Relaxed structures from a DFT study of the aqueous cleavage of the Si-N bond of Si(NHSiH3)3-NH2 (a cluster model of silicon nitride) by water (helped by NH3); 3 further explicit waters

They can include metastable forms and fragments. Learned potentials proposed many of the starting structures.

The reactants' complex (25 H, 5 N, 4 O and 4 Si atoms, singlet), relaxed in B3LYP-D4 in a continuum of water:
38
pbc="F F F"
Si 0.811 0.571 -2.875
N 0.337 -0.089 -1.352
Si -0.991 0.432 -0.39
N -0.644 0.561 1.284
Si -0.74 1.983 2.249
N -1.437 1.997 -0.963
Si -2.984 2.511 -1.536
N -2.272 -0.716 -0.574
O 2.652 -1.767 1.618
N 2.806 0.762 0.716
O 1.501 -2.836 -0.607
O 0.109 -2.073 2.736
O -1.07 -3.149 0.415
H 1.296 1.97 -2.746
H -0.286 0.586 -3.88
H 1.918 -0.265 -3.404
H 0.748 -1.003 -1.132
H -0.372 -0.293 1.785
H -0.294 1.63 3.621
H -2.116 2.542 2.335
H 0.132 3.076 1.74
H -0.714 2.719 -0.962
H -4.054 2.276 -0.531
H -3.392 1.798 -2.776
H -2.904 3.963 -1.826
H -2.552 -0.98 -1.519
H -3.1 -0.617 0.014
H -1.527 -2.346 0.061
H 2.789 -0.799 1.33
H 2.646 1.5 1.405
H 3.488 -2.064 2.006
H 2.018 0.782 0.062
H 2.021 -2.545 0.184
H 2.044 -3.499 -1.056
H 1.038 -1.993 2.423
H -0.358 -2.503 1.984
H 3.645 1.021 0.193
H -0.193 -3.144 -0.029

The products' complex (25 H, 5 N, 4 O and 4 Si atoms, singlet), relaxed in B3LYP-D4 in a continuum of water:
38
pbc="F F F"
Si -1.297 -0.967 -2.11
N -0.23 -0.086 -1.091
Si -0.6 0.59 0.462
N -2.265 0.218 0.775
Si -3.604 1.288 0.604
N -0.508 2.308 0.243
Si -0.299 3.125 -1.259
N 0.995 -2.565 1.168
O 2.922 0.442 -1.514
N 2.239 -2.652 -1.368
O -0.639 -0.426 4.019
O 0.368 0.033 1.615
O 2.916 0.505 1.227
H -0.55 -1.346 -3.339
H -1.812 -2.221 -1.493
H -2.488 -0.174 -2.514
H 0.754 -0.075 -1.369
H -2.472 -0.697 1.174
H -3.606 2.404 1.591
H -4.851 0.505 0.81
H -3.655 1.91 -0.744
H -0.506 2.894 1.078
H -1.342 2.769 -2.254
H 1.017 2.856 -1.903
H -0.379 4.587 -0.998
H 0.743 -1.549 1.374
H 1.471 -2.635 0.212
H 2.577 1.293 -1.824
H 2.942 0.523 -0.527
H 1.615 -2.981 -2.108
H 2.5 -1.69 -1.603
H 3.088 -3.219 -1.428
H -0.279 -0.233 3.102
H -1.601 -0.418 3.909
H 1.624 -2.922 1.893
H 0.144 -3.134 1.168
H 3.133 1.373 1.598
H 1.934 0.367 1.421

An intermediate (25 H, 5 N, 4 O and 4 Si atoms, singlet), relaxed in B3LYP-D4 in a continuum of water:
38
pbc="F F F"
Si -1.132 -2.033 1.274
N -1.105 -0.698 0.201
Si 0.281 0.276 -0.261
N 1.016 0.058 -1.866
Si 2.684 -0.353 -2.08
N 1.462 -0.936 0.491
Si 2.517 -0.887 1.834
N 0.862 1.578 0.8
O -0.577 -2.041 -2.977
N -2.621 2.125 1.065
O -0.696 1.491 3.08
O -0.97 1.461 -0.989
O -2.438 0.182 -2.928
H -2.563 -2.432 1.423
H -0.408 -3.246 0.801
H -0.63 -1.736 2.643
H -2.013 -0.436 -0.178
H 0.648 0.661 -2.602
H 3.027 -0.004 -3.49
H 3.634 0.392 -1.211
H 2.961 -1.803 -1.921
H 1.444 -1.854 0.049
H 1.84 -0.723 3.154
H 3.298 -2.153 1.895
H 3.49 0.242 1.756
H 0.608 2.527 0.53
H 1.857 1.584 1.026
H -0.84 -2.645 -2.267
H 0.027 -1.389 -2.536
H -2.055 1.898 1.913
H -2.902 3.11 1.089
H -3.463 1.54 1.047
H -0.749 0.575 3.391
H -0.048 1.465 2.309
H -2.022 1.926 0.206
H -0.569 2.237 -1.406
H -1.919 -0.642 -3.028
H -1.937 0.682 -2.236

An intermediate (25 H, 5 N, 4 O and 4 Si atoms, singlet), relaxed in B3LYP-D4 in a continuum of water:
38
pbc="F F F"
Si 1.875 0.798 2.131
N 0.387 0.03 1.679
Si -0.403 0.309 0.125
N -2.034 0.928 0.071
Si -2.474 2.507 -0.464
N 0.393 1.906 -0.139
Si 1.347 2.368 -1.484
N -1.274 -1.583 0.425
O 0.3 -0.327 -1.26
N -0.544 -2.544 -2.589
O 2.657 -1.614 -0.86
O 1.163 -3.346 0.707
O -1.669 1.224 3.374
H 2.952 0.727 1.11
H 1.703 2.22 2.517
H 2.366 0.07 3.334
H -1.825 -1.627 1.286
H -2.82 0.304 0.242
H -2.02 3.601 0.436
H -3.964 2.546 -0.475
H -2.017 2.845 -1.837
H 0.256 2.633 0.56
H 1.738 3.796 -1.299
H 0.64 2.281 -2.792
H 2.609 1.593 -1.635
H -1.902 -1.854 -0.335
H -0.546 -2.309 0.493
H -0.061 -2.577 -3.49
H -0.074 -1.144 -1.717
H -0.286 -3.399 -2.089
H -1.544 -2.616 -2.794
H 1.765 -2.781 0.166
H 3.278 -1.063 -0.36
H 1.87 -1.032 -1.018
H -0.94 0.842 2.831
H 0.259 -0.874 2.133
H -2.367 1.383 2.72
H 1.205 -4.221 0.296
